Relaxed point defects in In3Ga2Al4As9 (Imm2)

Each is one defect in a periodic cell, named by the atoms that it adds and removes. Nearby atoms may have rearranged, and its site needn't be the most stable one. Unless it was free, the lattice is the bulk crystal's, which may come from another functional.

As in place of one Ga atom (Al32As73Ga15In24, charge +2), relaxed in r2SCAN:
144
Lattice="12.3126 0 -11.6469 -12.3126 0 -11.6469 0 12.3249 -11.6469" pbc="T T T"
Ga -0.002 8.259 -29.144
As 0.002 6.158 -27.855
As -4.101 10.176 -27.6
As 0 10.17 -27.598
As 4.097 10.176 -27.6
In -2.038 6.229 -26.25
In 2.039 6.229 -26.248
Ga -6.156 10.245 -26.222
Ga 6.153 10.245 -26.221
Al -2.053 10.262 -26.227
Al 2.052 10.262 -26.225
As -10.243 12.304 -24.912
As -6.148 12.317 -24.909
As -2.047 12.321 -24.915
As 2.05 12.322 -24.913
As 6.153 12.317 -24.91
As 10.245 12.302 -24.914
As -2.067 4.014 -24.703
As 2.061 4.016 -24.699
As -6.158 8.325 -24.68
As -2.074 8.338 -24.686
As 2.071 8.338 -24.685
As 6.158 8.325 -24.679
Ga -0.001 8.272 -23.368
As -0.004 4.085 -23.289
Al -8.206 8.245 -23.293
Al 8.205 8.245 -23.291
Al -4.121 8.259 -23.291
Al 4.12 8.258 -23.292
In -8.187 12.305 -23.289
In 0 12.314 -23.296
In 8.189 12.305 -23.288
As -4.122 6.174 -21.999
As 0.002 6.177 -21.974
As 4.122 6.173 -22.002
As 0.001 2.128 -21.757
As -0.001 10.135 -21.761
As -8.208 10.165 -21.761
As -4.106 10.171 -21.763
As 4.101 10.17 -21.764
As 8.203 10.166 -21.759
Al -2.112 2.105 -20.361
Al 2.113 2.104 -20.358
In -6.18 6.164 -20.365
In 6.177 6.165 -20.365
Al -10.255 10.242 -20.39
Ga -6.155 10.243 -20.379
Al -2.059 10.236 -20.39
Al 2.057 10.237 -20.388
Ga 6.151 10.243 -20.379
Al 10.254 10.242 -20.392
In -2.117 6.143 -20.344
In 2.116 6.145 -20.343
As -2.028 0.007 -19.112
As 2.032 0.006 -19.108
As -6.148 12.322 -19.072
As -2.052 12.318 -19.1
As 2.054 12.32 -19.098
As 6.154 12.322 -19.072
As -10.257 8.322 -18.86
As -2.048 8.318 -18.856
As 2.044 8.318 -18.854
As 10.252 8.322 -18.862
As -6.164 4.004 -18.848
As -2.061 4.003 -18.829
As 2.055 4.003 -18.829
As 6.163 4.005 -18.848
As -6.159 8.318 -18.844
As 6.157 8.318 -18.844
In -4.096 0.012 -17.475
In 0 0.011 -17.46
In 4.1 0.011 -17.476
Al -8.22 4.077 -17.475
Al -4.125 4.078 -17.455
Al 4.123 4.078 -17.458
Al 8.218 4.076 -17.474
Al -8.213 8.249 -17.47
Al -4.108 8.238 -17.468
Ga -0.002 8.228 -17.464
Al 4.107 8.237 -17.471
Al 8.211 8.249 -17.469
In 0 12.297 -17.491
Ga -0.002 4.081 -17.449
As -8.197 6.155 -16.178
As -4.103 6.16 -16.174
As 0.002 6.158 -16.158
As 4.105 6.16 -16.177
As 8.198 6.155 -16.176
As -8.223 2.174 -15.922
As -4.105 2.157 -15.934
As -0.001 2.155 -15.928
As 4.101 2.157 -15.936
As 8.221 2.175 -15.919
As -4.102 10.165 -15.948
As -0.001 10.162 -15.945
As 4.097 10.164 -15.949
Al -10.292 2.024 -14.58
Al 10.292 2.022 -14.583
Ga -6.159 2.069 -14.556
Ga 6.156 2.069 -14.558
In -6.147 6.173 -14.553
In 6.147 6.172 -14.553
Al -2.055 10.22 -14.572
Al 2.052 10.22 -14.57
Al -2.055 2.082 -14.55
Al 2.054 2.083 -14.548
In -2.056 6.158 -14.546
In 2.058 6.159 -14.546
As -6.173 4.007 -13.041
As -2.064 4.004 -13.027
As 2.06 4.005 -13.027
As 6.174 4.006 -13.04
As -2.06 8.319 -13.026
As 2.057 8.319 -13.026
Ga -0.002 4.074 -11.652
Ga -0.001 8.228 -11.657
In 0 12.261 -11.697
In -4.097 0 -11.644
In 4.1 0 -11.645
Al -8.173 4.082 -11.596
Al -4.113 4.078 -11.643
Al 4.112 4.078 -11.646
Al 8.174 4.081 -11.594
As -4.111 6.162 -10.359
As 4.111 6.161 -10.362
As 0.002 6.154 -10.346
As -8.19 2.144 -10.116
As -0.001 2.145 -10.117
As 8.188 2.143 -10.116
As -4.103 2.156 -10.119
As 4.101 2.155 -10.121
As -0.001 10.16 -10.115
Ga -6.134 2.075 -8.722
Al -2.051 2.077 -8.742
Al 2.05 2.078 -8.741
Ga 6.133 2.074 -8.722
In -2.055 6.163 -8.742
In 2.056 6.163 -8.74
As -2.06 4.003 -7.218
As 2.055 4.004 -7.217
Ga -0.002 4.073 -5.859
In -4.09 0.001 -5.811
In 4.093 0.001 -5.813
As 0.001 2.146 -4.32

As in place of one In atom (Al32As73Ga16In23, charge +2), relaxed in r2SCAN:
144
Lattice="12.3126 0 -11.6469 -12.3126 0 -11.6469 0 12.3249 -11.6469" pbc="T T T"
As -2.047 12.323 -30.731
Ga 0.005 8.261 -29.135
As 0.015 6.173 -27.83
As -4.125 10.194 -27.559
As 0.002 10.167 -27.578
As 4.102 10.165 -27.578
In -2.051 6.166 -26.221
In 2.059 6.193 -26.215
Ga -6.198 10.196 -26.198
Al -2.055 10.234 -26.201
Al 2.052 10.243 -26.193
Ga 6.158 10.246 -26.197
As -2.077 12.322 -24.916
As 2.043 12.323 -24.904
As 6.174 12.321 -24.894
As 10.307 12.322 -24.918
As -10.188 12.322 -24.811
As -6.21 12.321 -24.817
As -2.055 4.016 -24.685
As 2.042 4.032 -24.677
As -6.141 8.291 -24.672
As -2.052 8.315 -24.679
As 2.054 8.321 -24.663
As 6.162 8.319 -24.662
Ga -0.016 4.103 -23.296
Al -4.086 8.226 -23.289
Ga -0.002 8.236 -23.291
Al 4.107 8.219 -23.29
Al 8.215 8.242 -23.287
In -0.021 0.001 -23.219
As 4.111 6.116 -21.986
As -4.096 6.157 -21.988
As -0.003 6.163 -21.976
As -0.02 2.178 -21.755
As -4.073 10.151 -21.76
As 0.006 10.166 -21.767
As 4.102 10.154 -21.77
As 8.211 10.168 -21.767
As -8.203 10.27 -21.842
Al 2.012 2.037 -20.384
Al -2.073 2.083 -20.365
In -6.143 6.157 -20.375
In -2.053 6.163 -20.351
In 2.051 6.169 -20.372
In 6.169 6.169 -20.376
Al -2.021 10.241 -20.366
Al 2.058 10.24 -20.389
Ga 6.154 10.242 -20.394
Al 10.24 10.24 -20.37
Al -10.301 10.288 -20.39
Ga -6.101 10.289 -20.385
As 2.048 -0.001 -19.062
As 6.164 12.322 -19.091
As -6.144 12.319 -19.045
As -6.156 4.002 -18.854
As 2.076 3.987 -18.885
As 6.139 3.989 -18.885
As -10.233 8.342 -18.885
As -6.172 8.338 -18.88
As 2.062 8.326 -18.85
As -2.07 3.996 -18.835
As -2.037 8.331 -18.831
As 6.158 8.324 -18.849
As 10.244 8.331 -18.834
In -4.107 0.001 -17.471
Al -8.203 4.095 -17.481
Al -4.124 4.074 -17.451
Ga 0.003 4.061 -17.488
Al 4.107 4.065 -17.478
Al 8.207 4.061 -17.484
Ga 0.024 8.244 -17.453
Al 4.11 8.228 -17.476
Al -8.205 8.259 -17.473
Al -4.105 8.262 -17.479
In -0.017 0.001 -17.442
In 4.101 0.001 -17.435
Al 8.192 8.25 -17.447
As 0.014 6.146 -16.182
As 4.111 6.149 -16.188
As 8.202 6.149 -16.192
As -8.201 6.172 -16.189
As -4.109 6.173 -16.191
As -8.212 2.158 -15.952
As 4.1 10.17 -15.954
As -4.124 2.135 -15.909
As 0.002 2.158 -15.925
As 4.103 2.163 -15.93
As 8.214 2.163 -15.927
As -4.099 10.167 -15.93
As 0.027 10.194 -15.912
In 2.058 6.134 -14.568
In 6.161 6.132 -14.571
In -6.151 6.195 -14.57
In -2.05 6.163 -14.572
Al -2.041 10.235 -14.555
Al -10.221 2.122 -14.54
Ga -6.198 2.126 -14.547
Al -2.056 2.088 -14.549
Al 2.054 2.081 -14.541
Ga 6.158 2.076 -14.546
Al 10.27 2.089 -14.549
Al 2.091 10.202 -14.545
As -6.141 4.034 -13.03
As -2.053 4.013 -13.035
As 2.055 4.008 -13.019
As 6.162 4.007 -13.02
As -2.053 8.314 -13.034
As 2.044 8.296 -13.029
As -8.194 0.005 -11.676
Al -8.206 4.08 -11.706
Al 4.106 8.242 -11.702
In -4.069 0.001 -11.573
In -0.009 0.002 -11.635
In 4.106 0.001 -11.641
In 8.234 0.002 -11.636
Al -4.087 4.098 -11.646
Ga -0.002 4.085 -11.648
Al 4.109 4.106 -11.648
Al 8.214 4.083 -11.645
Ga -0.014 8.217 -11.646
As -4.096 6.164 -10.342
As -0.002 6.154 -10.33
As 4.111 6.204 -10.337
As -8.201 2.06 -10.188
As -4.074 2.178 -10.111
As 0.006 2.161 -10.115
As 4.103 2.175 -10.122
As 8.21 2.163 -10.117
As -0.021 10.146 -10.113
Ga -6.101 2.03 -8.733
Al -2.023 2.084 -8.715
Al 2.059 2.085 -8.738
Ga 6.154 2.081 -8.744
In -2.052 6.163 -8.706
In 2.05 6.159 -8.725
As 2.055 -0.001 -7.45
As -2.039 -0.001 -7.434
As -2.039 3.997 -7.187
As 2.06 4.003 -7.205
In -4.071 0.002 -5.79
In 0.018 0.002 -5.823
In 4.109 0.001 -5.844
Ga 0.023 4.077 -5.808
As 0.026 2.133 -4.258

Ga in place of one As atom (Al32As71Ga17In24, charge -2), relaxed in r2SCAN:
144
Lattice="12.3126 0 -11.6469 -12.3126 0 -11.6469 0 12.3249 -11.6469" pbc="T T T"
In -0.001 12.322 -34.915
As -2.049 12.321 -30.738
As 2.047 12.322 -30.738
Ga 0 8.235 -29.095
In -0.001 12.323 -29.11
As -0.002 6.164 -27.779
As -4.118 10.179 -27.599
As -0.001 10.173 -27.576
As 4.115 10.179 -27.599
In -2.061 6.162 -26.151
In 2.059 6.163 -26.153
Al -2.073 10.243 -26.212
Al 2.071 10.244 -26.212
Ga -6.158 10.252 -26.193
Ga 6.157 10.253 -26.194
As -10.268 12.322 -24.907
As 10.266 12.322 -24.907
As -2.063 3.968 -24.684
As 2.06 3.97 -24.684
As -6.158 8.321 -24.667
As 6.159 8.321 -24.669
As -2.061 8.354 -24.684
As 2.062 8.355 -24.684
Ga 0 4.141 -23.253
Al -8.214 8.241 -23.295
Al -4.096 8.224 -23.294
Ga 0.003 8.183 -23.256
Al 4.097 8.224 -23.294
Al 8.213 8.241 -23.296
In -4.092 12.317 -23.276
In 4.092 12.317 -23.275
As -4.109 6.162 -21.981
Ga -0.008 6.163 -22.04
As 4.099 6.162 -21.983
As 0 2.143 -21.77
As -8.217 10.16 -21.761
As -4.094 10.154 -21.76
As -0.001 10.181 -21.771
As 4.093 10.153 -21.76
As 8.217 10.16 -21.762
Al -2.035 2.093 -20.371
Al 2.035 2.094 -20.37
In -6.155 6.162 -20.393
In -1.939 6.158 -20.424
In 1.928 6.163 -20.428
In 6.146 6.164 -20.395
Al -10.264 10.235 -20.372
Ga -6.152 10.238 -20.387
Al -2.036 10.227 -20.371
Al 2.035 10.228 -20.371
Ga 6.152 10.239 -20.388
Al 10.264 10.234 -20.372
As -6.157 4.01 -18.847
As -2.077 4.002 -18.836
As 2.073 4.006 -18.839
As 6.153 4.011 -18.849
As -10.258 8.317 -18.837
As -6.155 8.315 -18.848
As -2.076 8.317 -18.837
As 2.078 8.317 -18.838
As 6.155 8.316 -18.85
As 10.259 8.316 -18.836
In -4.106 0.009 -17.476
In 4.106 0.008 -17.475
Al -8.202 4.082 -17.461
Al -4.1 4.068 -17.462
Ga -0.001 4.071 -17.494
Al 4.097 4.07 -17.464
Al 8.199 4.082 -17.463
Al -8.2 8.241 -17.462
Al 8.199 8.241 -17.463
Al -4.1 8.254 -17.463
Ga 0.001 8.255 -17.497
Al 4.1 8.255 -17.463
In -4.106 12.316 -17.476
In 4.106 12.316 -17.475
As -8.215 6.162 -16.166
As -4.115 6.161 -16.178
As 0 6.163 -16.188
As 4.113 6.162 -16.179
As 8.212 6.162 -16.167
As 8.197 2.144 -15.951
As -8.198 2.144 -15.95
As -4.107 2.152 -15.927
As -0.001 2.156 -15.935
As 4.107 2.153 -15.929
As -4.109 10.172 -15.929
As -0.002 10.168 -15.935
As 4.108 10.171 -15.928
Al -10.243 2.08 -14.563
Al -2.05 2.075 -14.555
Al 2.049 2.076 -14.556
Al 10.241 2.079 -14.564
In -2.049 6.162 -14.571
In 2.049 6.163 -14.571
Al -2.052 10.247 -14.555
Al 2.049 10.247 -14.555
Ga -6.155 2.073 -14.548
Ga 6.155 2.074 -14.548
In -6.158 6.163 -14.549
In 6.157 6.163 -14.549
As -2.046 0 -13.261
As 2.045 0.001 -13.261
As -6.157 0.001 -13.233
As 6.156 0.001 -13.233
As -6.155 4.004 -13.021
As -2.053 4.006 -13.034
As 2.049 4.007 -13.035
As 6.151 4.004 -13.021
As -2.052 8.316 -13.034
As 2.052 8.316 -13.033
In -8.22 0.007 -11.628
In 0 0.003 -11.621
In 8.22 0.007 -11.628
Al -8.217 4.1 -11.648
Al -4.1 4.083 -11.648
Ga -0.002 4.091 -11.647
Al 4.097 4.083 -11.648
Al 8.215 4.1 -11.648
Ga 0 8.235 -11.649
As -4.096 6.162 -10.353
As 4.089 6.162 -10.352
As -0.003 6.164 -10.338
As -8.22 2.17 -10.113
As -4.094 2.163 -10.114
As -0.001 2.176 -10.111
As 4.096 2.163 -10.114
As 8.221 2.17 -10.114
As -0.001 10.149 -10.11
Ga -6.16 2.09 -8.743
Al -2.049 2.088 -8.725
Al 2.049 2.088 -8.726
Ga 6.162 2.089 -8.743
In -2.056 6.163 -8.721
In 2.049 6.162 -8.721
As -6.157 0.002 -7.448
As -2.049 0 -7.445
As 2.048 0.001 -7.445
As 6.156 0.002 -7.448
As -2.055 4.007 -7.191
As 2.053 4.007 -7.191
In 0 0.002 -5.816
Ga -0.001 4.093 -5.8
As -0.001 2.154 -4.283
